Relaxed point defects in InGa3Sb3As (Pmn21)

Each is one defect in a periodic cell, named by the atoms that it adds and removes. Nearby atoms may have rearranged, and its site needn't be the most stable one. Unless it was free, the lattice is the bulk crystal's, which may come from another functional.

One interstitial As atom (As7Ga18In6Sb18, charge +3), loosely relaxed in r2SCAN:
49
Lattice="0 7.4882 -7.1131 8.6117 0 -7.1131 -8.6117 -7.4882 -7.1131" pbc="T T T"
Sb -0.024 -1.235 -18.54
Ga -0.011 1.242 -17.683
As -0.142 -6.093 -15.204
Sb -2.275 -2.513 -15.164
Sb 2.246 -2.48 -15.153
As 0.155 1.286 -15.209
Sb 4.332 1.438 -15.071
Sb 6.34 5.041 -15.145
Sb -4.318 1.226 -14.938
Ga -2.171 -4.999 -14.288
Ga -1.852 2.359 -14.314
Ga 2.04 2.557 -14.254
In -0.072 -1.128 -14.147
Ga -4.332 -1.316 -14.035
As 4.282 -1.52 -11.664
Sb -2.087 -5.019 -11.614
Sb 2.073 -4.938 -11.634
As -4.342 -1.444 -11.581
Sb -2.097 2.514 -11.64
Sb 2.045 2.523 -11.608
Sb 6.503 2.514 -11.618
As 4.282 6.092 -11.546
Sb -0.09 -1.175 -11.334
Ga -6.378 -2.543 -10.764
In -4.328 -6.387 -10.684
Ga -2.319 -2.552 -10.734
Ga 2.173 -2.447 -10.688
In -4.323 1.049 -10.746
In 4.283 1.096 -10.724
Ga 2.247 5.013 -10.689
Ga 6.335 4.999 -10.711
Ga 0.013 1.32 -10.501
Sb -2.274 -2.545 -8.017
Sb 2.185 -2.47 -8.032
As -0.025 1.432 -8.047
Sb 2.22 4.991 -8.04
Sb 4.252 1.145 -7.901
Ga -6.763 -5.056 -7.196
Ga 2.044 2.496 -7.186
Ga -2.012 2.592 -7.151
In -0.008 -1.02 -7.07
In -0.017 6.422 -7.147
Ga -4.332 -0.959 -7.028
Ga 4.26 -1.292 -6.904
As -4.319 -3.666 -6.352
Sb 2.048 2.475 -4.508
Sb -0.005 -1.182 -4.281
Ga -2.212 -2.475 -3.575
Ga -0.038 1.314 -3.444

One interstitial As atom (As7Ga18In6Sb18, charge -1), loosely relaxed in r2SCAN:
49
Lattice="0 7.4882 -7.1131 8.6117 0 -7.1131 -8.6117 -7.4882 -7.1131" pbc="T T T"
Sb 0.3 -1.475 -18.491
Ga 0.03 0.993 -17.486
Sb -2.235 -2.16 -15.349
As 0.014 -5.969 -15.18
Sb 2.283 -2.47 -15.097
As 0.056 1.517 -15.1
Sb 6.418 5.058 -15.097
Sb 4.358 1.231 -14.992
Sb -4.341 1.233 -14.856
Ga -1.956 -4.575 -14.378
In 0.042 -0.967 -14.25
Ga 2.139 2.578 -14.258
Ga -2.054 2.541 -14.25
Ga -4.354 -1.279 -14.059
As -1.18 -4.005 -12.11
Sb -2.077 -6.455 -11.899
Sb 1.849 -4.943 -11.553
As -4.302 -1.33 -11.578
Sb 2.095 2.486 -11.589
Sb 6.586 2.454 -11.591
Sb -2.091 2.552 -11.568
As 4.283 5.909 -11.626
As 4.314 -1.402 -11.546
Sb 0.025 -1.018 -11.422
Ga 6.461 4.992 -10.854
Ga -2.24 -2.301 -10.776
Ga 2.197 -2.435 -10.713
In -4.425 1.181 -10.727
Ga 2.248 4.917 -10.693
Ga -6.132 -2.687 -10.635
In 4.336 1.086 -10.618
In -4.373 -6.647 -10.497
Ga 0.014 1.42 -10.476
Sb -2.235 -2.484 -8.087
Sb 2.276 -2.42 -8.05
As 0.023 1.447 -8.003
Sb 2.184 5.013 -8.035
Sb 4.421 1.343 -7.79
Ga -6.585 -4.933 -7.093
In -0.005 -1.06 -7.14
Ga -2.037 2.55 -7.136
Ga 2.095 2.531 -7.146
Ga 4.327 -1.191 -6.95
In -0.007 6.561 -7.032
Ga -4.257 -1.241 -6.918
Sb 2.22 2.404 -4.475
Sb 0.035 -1.188 -4.304
Ga -2.214 -2.45 -3.552
Ga 0.09 1.315 -3.414

One interstitial As atom (As7Ga18In6Sb18, charge -3), loosely relaxed in r2SCAN:
49
Lattice="0 7.4882 -7.1131 8.6117 0 -7.1131 -8.6117 -7.4882 -7.1131" pbc="T T T"
Sb -0.36 -1.825 -18.372
Ga 0.169 0.724 -17.655
Sb -2.25 -2.636 -15.166
As 0.042 1.323 -15.218
As 0.054 -6.152 -15.107
Sb 4.299 1.23 -15.086
Sb 6.406 5.025 -15.149
Sb -4.311 1.13 -14.927
Ga -2.037 -5.107 -14.259
In 0.027 -1.155 -14.313
Ga -2.048 2.453 -14.336
Ga 2.05 2.494 -14.319
Ga -4.177 -1.358 -13.916
As 4.475 -1.261 -11.763
As -6.455 -0.033 -11.797
Sb -1.86 -5.335 -11.603
Sb 1.628 -4.437 -11.609
Sb 6.422 2.469 -11.588
Sb -2.173 2.643 -11.647
Sb 1.922 2.562 -11.61
As 4.041 6.128 -11.58
As -3.639 -1.422 -11.519
Sb 0.141 -1.125 -11.457
Ga -5.875 -2.245 -10.855
Ga -1.805 -2.82 -10.829
Ga 2.488 -2.184 -10.816
In -4.609 1.506 -10.794
In -4.33 -6.353 -10.683
In 4.18 1.115 -10.722
Ga 5.913 4.884 -10.696
Ga 2.084 5.03 -10.637
Ga -0.185 1.337 -10.539
Sb -2.14 -2.568 -8.152
Sb -6.331 -2.513 -8.217
Sb 2.257 -2.495 -8.132
As -0.039 1.428 -8.036
Sb 2.272 4.985 -7.961
Sb 4.272 1.137 -7.881
Ga -4.274 -1.303 -7.159
In 0.021 -1.081 -7.155
Ga -2.108 2.53 -7.158
Ga -6.548 -4.942 -7.064
Ga 2.041 2.488 -7.148
Ga 4.265 -1.337 -6.946
In 0.045 6.366 -6.86
Sb 2.116 2.694 -4.484
Sb -0.022 -1.057 -4.309
Ga -2.215 -2.374 -3.605
Ga 0.029 1.456 -3.371

One interstitial As atom (As7Ga18In6Sb18, charge +2, atomic moments summing to 0.5 μB), loosely relaxed in r2SCAN:
49
Lattice="0 7.4882 -7.1131 8.6117 0 -7.1131 -8.6117 -7.4882 -7.1131" pbc="T T T"
Sb -0.022 -1.201 -18.539
Ga 0.035 1.276 -17.662
As -0.189 -6.135 -15.198
Sb -2.264 -2.528 -15.153
Sb 2.205 -2.501 -15.182
As 0.167 1.268 -15.182
Sb 6.318 5.002 -15.177
Sb 4.321 1.365 -15.072
Sb -4.339 1.151 -15.002
Ga -1.84 2.348 -14.315
Ga -2.173 -4.999 -14.248
Ga 2.067 2.536 -14.23
In -0.082 -1.12 -14.103
Ga -4.334 -1.365 -14.016
Sb -2.066 -5.011 -11.589
Sb 2.063 -4.942 -11.637
As -4.327 -1.426 -11.568
As 4.287 -1.347 -11.563
Sb -2.065 2.519 -11.637
Sb 2.059 2.533 -11.577
Sb 6.489 2.539 -11.6
As 4.289 6.088 -11.568
Sb -0.048 -1.166 -11.305
Ga -6.382 -2.51 -10.758
In -4.309 1.088 -10.773
In -4.325 -6.386 -10.732
Ga -2.288 -2.537 -10.744
Ga 2.232 -2.449 -10.718
Ga 2.251 5.016 -10.692
Ga 6.353 5.017 -10.708
In 4.287 1.133 -10.636
Ga -0.004 1.35 -10.484
Sb -2.229 -2.525 -8.065
Sb 2.186 -2.497 -8.047
As -0.035 1.439 -8.017
Sb 2.212 4.985 -8.035
Sb 4.232 1.181 -7.833
Ga -6.804 -5.103 -7.197
In 0.029 -1.009 -7.05
Ga 2.016 2.51 -7.14
Ga -2.055 2.562 -7.137
In -0.053 6.384 -7.143
Ga 4.255 -1.297 -6.93
Ga -4.339 -1.011 -6.915
As -4.31 -3.725 -6.825
Sb 2.035 2.499 -4.477
Sb -0.011 -1.175 -4.264
Ga -2.253 -2.468 -3.623
Ga -0.056 1.327 -3.436

One interstitial As atom (As7Ga18In6Sb18, charge -2, atomic moments summing to 0.5 μB), loosely relaxed in r2SCAN:
49
Lattice="0 7.4882 -7.1131 8.6117 0 -7.1131 -8.6117 -7.4882 -7.1131" pbc="T T T"
Sb -0.317 -1.647 -18.528
Ga 0.04 0.796 -17.565
As 0.06 -6.088 -15.178
As 0.042 1.377 -15.17
Sb -2.196 -2.596 -15.133
Sb 6.434 5.009 -15.15
Sb -4.292 1.171 -14.952
Sb 4.39 1.203 -14.994
Ga -2.041 2.473 -14.315
Ga 2.096 2.462 -14.31
Ga -2.016 -5.08 -14.234
In 0.046 -1.1 -14.25
Ga -4.21 -1.324 -14.036
Sb 1.255 -4.281 -11.951
As -6.504 0.649 -11.761
As 4.416 -1.376 -11.683
Sb -1.935 -5.217 -11.563
As -3.98 -1.581 -11.603
Sb 6.439 2.386 -11.583
Sb 1.999 2.5 -11.612
Sb -2.14 2.581 -11.634
As 4.169 6.054 -11.559
Sb 0.113 -1.125 -11.41
Ga -6.294 -2.198 -10.903
Ga -1.958 -2.691 -10.775
In -4.334 -6.408 -10.69
Ga 2.44 -2.362 -10.739
In -4.201 0.938 -10.673
In 4.207 1.021 -10.676
Ga 6.08 4.79 -10.655
Ga 2.17 4.978 -10.668
Ga -0.103 1.363 -10.511
Sb -6.334 -2.366 -8.256
Sb -2.158 -2.544 -8.1
Sb 2.287 -2.535 -8.085
As 0.022 1.422 -8.021
Sb 2.276 4.971 -7.988
Sb 4.31 1.135 -7.84
Ga -6.519 -4.829 -7.26
In 0.043 -1.089 -7.159
Ga -4.262 -1.306 -7.065
Ga -2.029 2.532 -7.129
Ga 2.078 2.483 -7.098
In 0.06 6.447 -7.033
Ga 4.31 -1.351 -6.925
Sb 2.086 2.622 -4.446
Sb 0.008 -1.162 -4.322
Ga -2.21 -2.436 -3.594
Ga 0.019 1.348 -3.423

One interstitial Sb atom (As6Ga18In6Sb19, charge +1), relaxed in r2SCAN:
49
Lattice="0 7.4882 -7.1131 8.6117 0 -7.1131 -8.6117 -7.4882 -7.1131" pbc="T T T"
Sb 1.964 1.236 -19.175
Sb -0.034 -1.27 -18.431
Ga -0.032 1.277 -17.544
As -0.11 -6.142 -15.253
Sb -2.264 -2.522 -15.166
Sb 6.384 5.029 -15.174
Sb -4.206 1.099 -15.116
As -0.001 1.448 -15.107
Sb 2.2 -2.493 -15.048
Sb 4.273 1.275 -15.02
Ga -2.072 -4.972 -14.272
Ga -2.093 2.543 -14.277
Ga 2.037 2.569 -14.292
In -0.084 -1.039 -14.236
Ga -4.323 -1.328 -14.059
Sb 6.566 2.592 -11.682
As 4.294 6.051 -11.652
Sb -1.99 -4.984 -11.623
As -4.205 -1.552 -11.587
As 4.404 -1.052 -11.562
Sb -2.15 2.638 -11.613
Sb 2.031 2.599 -11.626
Sb -0.068 -1.057 -11.424
In -4.225 -6.444 -10.821
Ga 2.268 -2.102 -10.771
Ga -6.307 -2.537 -10.713
Ga -2.163 -2.549 -10.677
In -4.203 0.935 -10.673
Ga 6.314 4.981 -10.71
Ga 2.226 5.068 -10.718
In 4.339 1.388 -10.627
Ga -0.047 1.427 -10.519
Sb 2.218 -2.477 -8.136
Sb -2.251 -2.465 -8.029
As -0.002 1.461 -8.047
Sb 2.217 5.004 -8.042
Sb 4.286 1.226 -7.832
Ga -6.564 -5.212 -7.496
In 0.01 -1.029 -7.195
Ga -2.082 2.55 -7.227
Ga 2.042 2.538 -7.142
In 0.003 6.405 -7.061
Ga 4.277 -1.3 -7.017
Ga -4.281 -1.173 -6.941
Sb -5.245 -3.791 -5.341
Sb 2.102 2.474 -4.47
Sb 0.007 -1.142 -4.376
Ga -2.24 -2.329 -3.604
Ga -0.034 1.316 -3.489

One interstitial Sb atom (As6Ga18In6Sb19, charge +3), relaxed in r2SCAN:
49
Lattice="0 7.4882 -7.1131 8.6117 0 -7.1131 -8.6117 -7.4882 -7.1131" pbc="T T T"
Sb -0.002 -1.253 -18.56
Ga -0.056 1.196 -17.657
As -0.134 -6.127 -15.214
Sb -2.249 -2.536 -15.172
Sb 2.229 -2.494 -15.178
As 0.177 1.275 -15.208
Sb 4.356 1.386 -15.073
Sb 6.368 5.012 -15.141
Sb -4.287 1.156 -14.972
Ga -2.145 -5.01 -14.289
Ga -1.82 2.358 -14.333
Ga 2.08 2.533 -14.273
In -0.05 -1.143 -14.184
Ga -4.312 -1.352 -14.059
Sb -2.072 -5.01 -11.615
Sb 2.034 -4.978 -11.621
As -4.31 -1.454 -11.6
As 4.304 -1.441 -11.61
Sb -2.006 2.481 -11.613
Sb 2.074 2.531 -11.624
Sb 6.534 2.506 -11.635
As 4.313 6.075 -11.562
Sb -0.056 -1.187 -11.373
Ga -6.351 -2.529 -10.764
In -4.31 -6.404 -10.711
Ga -2.278 -2.538 -10.736
Ga 2.191 -2.454 -10.677
In -4.299 1.03 -10.745
In 4.309 1.155 -10.686
Ga 2.272 5.013 -10.7
Ga 6.363 4.981 -10.719
Ga 0.108 1.271 -10.465
Sb 2.24 4.964 -8.052
Sb -2.209 -2.531 -8.04
Sb 2.216 -2.492 -8.028
As 0.015 1.414 -8.027
Sb 4.274 1.139 -7.878
Ga -6.755 -5.085 -7.232
Ga 2.073 2.488 -7.17
Ga -1.999 2.559 -7.167
In 0.009 6.394 -7.16
In 0.022 -1.042 -7.087
Ga -4.319 -1.022 -7.048
Ga 4.288 -1.314 -6.918
Sb -4.293 -3.764 -6.134
Sb 2.07 2.486 -4.498
Sb 0.026 -1.177 -4.294
Ga -2.173 -2.468 -3.565
Ga -0.013 1.311 -3.451

One interstitial Sb atom (As6Ga18In6Sb19, charge -1), loosely relaxed in r2SCAN:
49
Lattice="0 7.4882 -7.1131 8.6117 0 -7.1131 -8.6117 -7.4882 -7.1131" pbc="T T T"
Sb -0.031 -1.25 -18.489
Ga 0.025 1.275 -17.66
Sb -2.267 -2.472 -15.157
Sb 2.238 -2.538 -15.159
As -0.029 1.485 -15.187
Sb 6.354 4.998 -15.179
As -0.053 -6.058 -15.119
Sb -4.347 1.164 -14.972
Sb 4.253 1.199 -14.911
In 0.019 -1.017 -14.309
Ga -2.102 2.492 -14.285
Ga -2.125 -4.968 -14.242
Ga 2.001 2.568 -14.243
Ga -4.339 -1.302 -14.034
Sb -0.242 -2.687 -11.906
Sb 1.335 -0.183 -11.748
As 4.334 6.112 -11.687
Sb -2.169 -5.171 -11.579
Sb 2.173 -5.097 -11.588
As -4.367 -1.465 -11.567
As 4.45 -1.488 -11.553
Sb -2.084 2.449 -11.605
Sb 6.43 2.499 -11.553
Sb 2.089 2.847 -11.589
In -4.414 -6.486 -10.668
Ga 2.318 -2.551 -10.725
Ga -6.405 -2.527 -10.699
In 4.141 1.046 -10.735
Ga 6.307 4.984 -10.703
Ga 2.312 5.272 -10.667
Ga -2.448 -2.657 -10.629
In -4.268 0.966 -10.612
Ga 0.048 1.602 -10.439
Sb 2.15 -2.472 -8.118
Sb -2.286 -2.503 -8.009
As -0.078 1.489 -7.998
Sb 2.19 5.032 -8.018
Sb 4.234 1.24 -7.914
In -0.048 -1.018 -7.198
Ga 2.002 2.526 -7.151
Ga -6.59 -5.01 -7.13
Ga 4.231 -1.256 -7.071
Ga -2.134 2.553 -7.094
In -0.06 6.438 -7.086
Ga -4.34 -1.296 -6.896
Sb 2.015 2.495 -4.481
Sb 0.029 -1.129 -4.348
Ga -2.112 -2.557 -3.641
Ga -0.078 1.339 -3.386

One interstitial Sb atom (As6Ga18In6Sb19, charge -3), loosely relaxed in r2SCAN:
49
Lattice="0 7.4882 -7.1131 8.6117 0 -7.1131 -8.6117 -7.4882 -7.1131" pbc="T T T"
Sb -0.068 -1.23 -18.533
Ga -0.007 1.225 -17.625
As -0.043 -6.148 -15.255
Sb -2.202 -2.576 -15.182
As 0.11 1.317 -15.159
Sb 6.446 4.957 -15.151
Sb 4.372 1.018 -15.07
Sb -4.316 1.087 -15.02
Ga -2.074 -5.06 -14.293
Ga -2.009 2.332 -14.349
In 0.077 -1.156 -14.201
Ga 2.184 2.403 -14.226
Ga -4.326 -1.411 -14.132
As 2.924 -0.59 -12.05
Sb 2.005 -5.106 -11.669
As -4.463 -1.529 -11.659
Sb -1.976 2.095 -11.73
Sb 6.503 2.501 -11.723
Sb -2.07 -4.998 -11.609
As 4.304 6.08 -11.598
Sb 2.356 2.52 -11.548
Sb -0.153 -1.297 -11.392
Ga 2.242 -2.592 -10.77
Ga -2.397 -2.509 -10.763
In -4.323 0.946 -10.775
Ga 2.23 5.017 -10.783
In -4.31 -6.415 -10.732
Ga -6.464 -2.538 -10.721
Ga 6.324 4.943 -10.749
In 4.753 0.624 -10.573
Ga 0.252 1.231 -10.604
Sb -6.339 -2.635 -8.084
Sb -2.235 -2.64 -8.108
Sb 2.318 -2.613 -8.104
As 0.039 1.314 -8.113
Sb 2.204 4.93 -8.103
Sb 4.283 1.146 -7.852
Ga -2.058 2.417 -7.301
Ga -6.608 -5.106 -7.222
In 0.042 -1.199 -7.24
Ga 2.029 2.457 -7.19
In 0.007 6.389 -7.122
Ga 4.345 -1.353 -6.965
Ga -4.278 -1.538 -6.799
Sb -3.726 -3.154 -4.582
Sb 2.086 2.522 -4.532
Sb 0.102 -1.117 -4.4
Ga 0.002 1.344 -3.538
Ga -2.259 -1.443 -3.316

One interstitial Sb atom (As6Ga18In6Sb19, charge +2, atomic moments summing to 0.5 μB), relaxed in r2SCAN:
49
Lattice="0 7.4882 -7.1131 8.6117 0 -7.1131 -8.6117 -7.4882 -7.1131" pbc="T T T"
Sb 0.007 -1.256 -18.554
Ga -0.015 1.193 -17.639
As -0.154 -6.14 -15.21
Sb -2.246 -2.539 -15.169
Sb 2.257 -2.514 -15.171
As 0.181 1.272 -15.187
Sb 6.364 5.004 -15.162
Sb 4.353 1.409 -15.086
Sb -4.296 1.151 -14.993
Ga -1.847 2.351 -14.361
Ga -2.138 -5.005 -14.268
Ga 2.085 2.538 -14.263
In -0.026 -1.158 -14.187
Ga -4.311 -1.349 -14.061
Sb -2.043 -5.014 -11.6
Sb 2.041 -4.988 -11.644
As -4.307 -1.471 -11.598
As 4.303 -1.377 -11.605
Sb -2.012 2.477 -11.63
Sb 2.073 2.545 -11.61
Sb 6.517 2.512 -11.63
As 4.317 6.069 -11.579
Sb -0.046 -1.188 -11.37
In -4.298 1.024 -10.76
In -4.296 -6.411 -10.724
Ga -6.342 -2.544 -10.748
Ga -2.272 -2.544 -10.726
Ga 2.213 -2.458 -10.699
Ga 2.269 5.019 -10.701
Ga 6.365 4.981 -10.718
In 4.298 1.166 -10.648
Ga 0.087 1.28 -10.465
Sb -2.23 -2.524 -8.035
Sb 2.218 -2.494 -8.046
As 0.015 1.418 -8.018
Sb 2.24 4.965 -8.049
Sb 4.271 1.173 -7.843
Ga -6.743 -5.11 -7.265
Ga -2.006 2.559 -7.165
In -0.002 6.385 -7.158
Ga -4.315 -1.006 -7.051
In 0.014 -1.049 -7.101
Ga 2.061 2.499 -7.144
Ga 4.288 -1.308 -6.939
Sb -4.291 -3.766 -6.12
Sb 2.061 2.473 -4.481
Sb 0.019 -1.179 -4.302
Ga -2.196 -2.468 -3.591
Ga -0.033 1.304 -3.446

One interstitial Sb atom (As6Ga18In6Sb19, charge -2, atomic moments summing to 0.5 μB), loosely relaxed in r2SCAN:
49
Lattice="0 7.4882 -7.1131 8.6117 0 -7.1131 -8.6117 -7.4882 -7.1131" pbc="T T T"
Sb -0.058 -1.229 -18.556
Ga 0.015 1.219 -17.626
As -0.032 -6.132 -15.231
Sb -2.205 -2.572 -15.19
As 0.103 1.321 -15.164
Sb 4.358 1.091 -15.09
Sb 6.431 4.939 -15.127
Sb -4.315 1.079 -15.028
Ga -2.072 -5.047 -14.284
Ga -2.023 2.309 -14.34
In 0.058 -1.151 -14.229
Ga 2.147 2.421 -14.215
Ga -4.321 -1.414 -14.132
As 2.946 -0.643 -12.084
Sb 2.046 -5.113 -11.663
As -4.428 -1.563 -11.655
Sb -1.952 2.119 -11.722
Sb 6.518 2.482 -11.693
Sb -2.035 -4.99 -11.6
As 4.305 6.076 -11.592
Sb 2.377 2.497 -11.545
Sb -0.161 -1.232 -11.414
Ga -6.468 -2.559 -10.76
Ga 2.152 -2.591 -10.778
In -4.286 0.907 -10.79
Ga 6.337 4.946 -10.755
Ga 2.24 4.999 -10.765
In -4.284 -6.414 -10.739
Ga -2.361 -2.512 -10.712
In 4.752 0.612 -10.562
Ga 0.257 1.268 -10.571
Sb -6.376 -2.63 -8.124
Sb 2.303 -2.601 -8.102
As 0.041 1.316 -8.092
Sb 2.201 4.926 -8.088
Sb -2.216 -2.633 -8.046
Sb 4.287 1.15 -7.843
Ga -2.037 2.412 -7.252
Ga -6.578 -5.093 -7.219
In 0.055 -1.179 -7.191
Ga 2.034 2.454 -7.177
In 0.001 6.394 -7.143
Ga -4.34 -1.421 -6.967
Ga 4.339 -1.347 -6.952
Sb -3.776 -3.148 -4.716
Sb 2.086 2.488 -4.525
Sb 0.08 -1.16 -4.361
Ga 0.009 1.314 -3.505
Ga -2.315 -1.507 -3.302

One interstitial Ga atom (As6Ga19In6Sb18, charge +3), relaxed in r2SCAN:
49
Lattice="0 7.4882 -7.1131 8.6117 0 -7.1131 -8.6117 -7.4882 -7.1131" pbc="T T T"
Sb 0.034 -1.141 -18.469
Ga 0.048 1.339 -17.272
As -0.002 -5.997 -15.347
Sb 2.25 -2.455 -15.181
Sb -2.201 -2.431 -15.213
Sb 6.322 4.948 -15.154
Sb -4.244 1.157 -14.988
Sb 4.311 1.172 -14.977
As 0.022 1.45 -14.893
Ga -2.148 -4.933 -14.446
In 0.022 -1.084 -14.205
Ga -2.093 2.535 -14.182
Ga 2.132 2.526 -14.196
Ga -4.285 -1.299 -14.067
Ga 0.047 -6.285 -12.825
Sb -2.04 -5.023 -11.581
Sb 2.118 -5.02 -11.562
As -4.225 -1.494 -11.613
As 4.327 -1.442 -11.62
Sb 2.097 2.513 -11.555
Sb 6.517 2.506 -11.645
As 4.286 6.064 -11.619
Sb -2.103 2.494 -11.548
Sb 0.039 -1.17 -11.411
Ga 6.344 5.004 -10.786
In -4.308 -6.461 -10.71
Ga -6.285 -2.499 -10.747
Ga -2.137 -2.478 -10.706
Ga 2.269 -2.438 -10.719
In -4.255 0.965 -10.674
In 4.319 1.041 -10.727
Ga 2.264 4.991 -10.712
Ga 0.013 1.33 -10.517
Sb -2.227 -2.535 -8.056
Sb 2.256 -2.531 -8.065
Sb 2.311 4.954 -8.05
As 0.012 1.394 -8.048
Sb 4.289 1.157 -7.902
In 0.002 6.34 -7.441
Ga -6.474 -4.962 -7.334
In 0.01 -1.1 -7.202
Ga -2.05 2.458 -7.191
Ga 2.049 2.474 -7.185
Ga -4.273 -1.298 -6.974
Ga 4.281 -1.293 -6.969
Sb 2.118 2.517 -4.531
Sb 0.002 -1.278 -4.373
Ga 0.018 1.241 -3.685
Ga -2.247 -2.506 -3.593

One interstitial In atom (As6Ga18In7Sb18, charge +3), relaxed in r2SCAN:
49
Lattice="0 7.4882 -7.1131 8.6117 0 -7.1131 -8.6117 -7.4882 -7.1131" pbc="T T T"
Sb 0.027 -1.227 -18.234
Ga 0.02 1.332 -17.243
As 0.024 -5.731 -15.465
Sb -2.215 -2.394 -15.157
Sb 6.331 4.988 -15.175
Sb 2.276 -2.418 -15.135
Sb -4.239 1.197 -14.968
Sb 4.334 1.219 -14.967
As 0.04 1.5 -14.869
Ga -2.161 -4.88 -14.364
In 0.034 -1.035 -14.187
Ga -2.077 2.553 -14.161
Ga 2.153 2.558 -14.18
Ga -4.289 -1.241 -14.01
In 0.003 -6.656 -12.974
Sb 6.479 2.479 -11.65
As -4.266 -1.515 -11.567
As 4.291 -1.464 -11.619
Sb 2.1 2.471 -11.551
As 4.326 6.057 -11.616
Sb -2.049 -5.034 -11.529
Sb 2.082 -5.048 -11.527
Sb -2.126 2.425 -11.54
Sb 0.019 -1.194 -11.39
In -4.301 -6.473 -10.681
Ga -6.29 -2.577 -10.689
Ga -2.167 -2.489 -10.675
Ga 2.245 -2.479 -10.705
In -4.305 0.95 -10.65
In 4.306 0.998 -10.707
Ga 2.338 4.935 -10.722
Ga 6.334 4.955 -10.728
Ga 0.007 1.309 -10.509
In 0.032 6.464 -8.269
Sb 2.355 4.987 -8.059
Sb -2.219 -2.505 -8.018
Sb 2.291 -2.499 -8.043
As 0.023 1.425 -8.041
Sb 4.299 1.205 -7.894
Ga -6.423 -4.901 -7.227
In 0.032 -1.07 -7.223
Ga -2.027 2.503 -7.191
Ga 2.052 2.511 -7.183
Ga -4.257 -1.242 -6.955
Ga 4.313 -1.241 -6.956
Sb 2.122 2.465 -4.536
Sb -0.01 -1.369 -4.363
Ga -0.009 1.207 -3.753
Ga -2.325 -2.589 -3.61

One interstitial In atom (As6Ga18In7Sb18, charge +1), relaxed in r2SCAN:
49
Lattice="0 7.4882 -7.1131 8.6117 0 -7.1131 -8.6117 -7.4882 -7.1131" pbc="T T T"
Sb 0.016 -1.203 -18.551
Ga 0.005 1.276 -17.648
In 4.308 3.62 -16.743
As 0.006 -6.044 -15.177
Sb -2.239 -2.538 -15.227
Sb 2.239 -2.512 -15.179
As -0.025 1.4 -15.186
Sb 6.472 5.061 -15.157
Sb 4.306 1.142 -15.017
Sb -4.313 1.163 -15.022
Ga -2.078 -4.999 -14.308
In -0.028 -1.086 -14.336
Ga -2.09 2.482 -14.324
Ga 2.012 2.483 -14.3
Ga -4.307 -1.334 -14.168
As -4.317 -1.607 -11.703
Sb -2.043 -5.006 -11.643
Sb 2.058 -5.01 -11.635
As 4.297 -1.459 -11.594
Sb -2.08 2.492 -11.639
Sb 2.078 2.521 -11.64
Sb 6.541 2.485 -11.646
As 4.341 6.076 -11.649
Sb -0.117 -1.093 -11.514
Ga 2.056 -2.415 -10.792
In -4.309 0.836 -10.825
Ga 2.311 5.005 -10.769
Ga 6.382 4.977 -10.78
In -4.285 -6.412 -10.739
Ga -6.375 -2.541 -10.734
Ga -2.236 -2.532 -10.749
In 4.305 1.069 -10.741
Ga 0.014 1.355 -10.546
Sb -2.251 -2.526 -8.082
Sb 2.13 -2.47 -8.053
As 0.006 1.448 -8.084
Sb 2.239 4.959 -8.11
Sb 4.301 1.191 -7.92
Ga -6.545 -4.989 -7.201
In -0.095 -0.996 -7.165
Ga -2.044 2.519 -7.193
Ga 2.064 2.498 -7.191
In 0.108 6.487 -7.129
Ga -4.314 -1.363 -6.951
Ga 4.285 -1.285 -7.017
Sb 2.08 2.488 -4.525
Sb 0.107 -1.115 -4.362
Ga -2.071 -2.409 -3.663
Ga 0.015 1.339 -3.42

One interstitial In atom (As6Ga18In7Sb18, charge +2, atomic moments summing to 0.6 μB), loosely relaxed in r2SCAN:
49
Lattice="0 7.4882 -7.1131 8.6117 0 -7.1131 -8.6117 -7.4882 -7.1131" pbc="T T T"
Sb 0.036 -1.324 -18.246
Ga 0.007 1.278 -17.281
As 0.022 -5.744 -15.491
Sb 6.335 4.991 -15.191
Sb -2.234 -2.396 -15.136
Sb 2.289 -2.437 -15.121
Sb -4.256 1.206 -14.975
Sb 4.334 1.214 -14.968
As 0.041 1.474 -14.897
Ga -2.139 -4.878 -14.324
In 0.033 -1.055 -14.189
Ga -2.071 2.54 -14.181
Ga 2.14 2.545 -14.188
Ga -4.293 -1.232 -13.997
In -0.017 -6.71 -12.97
Sb 6.465 2.494 -11.671
As 4.284 -1.461 -11.604
Sb -2.113 2.43 -11.553
Sb 2.096 2.47 -11.556
As 4.345 6.059 -11.621
Sb -2.063 -5.013 -11.534
Sb 2.066 -5.025 -11.524
As -4.275 -1.481 -11.549
Sb 0.013 -1.208 -11.384
In -4.3 -6.467 -10.685
Ga -6.277 -2.586 -10.661
Ga -2.194 -2.493 -10.661
Ga 2.249 -2.49 -10.681
In -4.319 0.991 -10.653
In 4.315 1.005 -10.707
Ga 2.343 4.946 -10.747
Ga 6.33 4.937 -10.69
Ga 0.008 1.292 -10.508
In 0.041 6.473 -8.278
Sb 2.366 4.989 -8.084
Sb -2.211 -2.5 -8.003
Sb 2.284 -2.496 -8.02
As 0.026 1.437 -8.035
Sb 4.323 1.208 -7.904
Ga -6.45 -4.913 -7.191
In 0.033 -1.056 -7.2
Ga -2.04 2.516 -7.2
Ga 2.079 2.517 -7.208
Ga 4.323 -1.238 -6.96
Ga -4.262 -1.249 -6.941
Sb 2.147 2.481 -4.567
Sb -0.007 -1.315 -4.345
Ga -0.001 1.275 -3.763
Ga -2.316 -2.581 -3.622
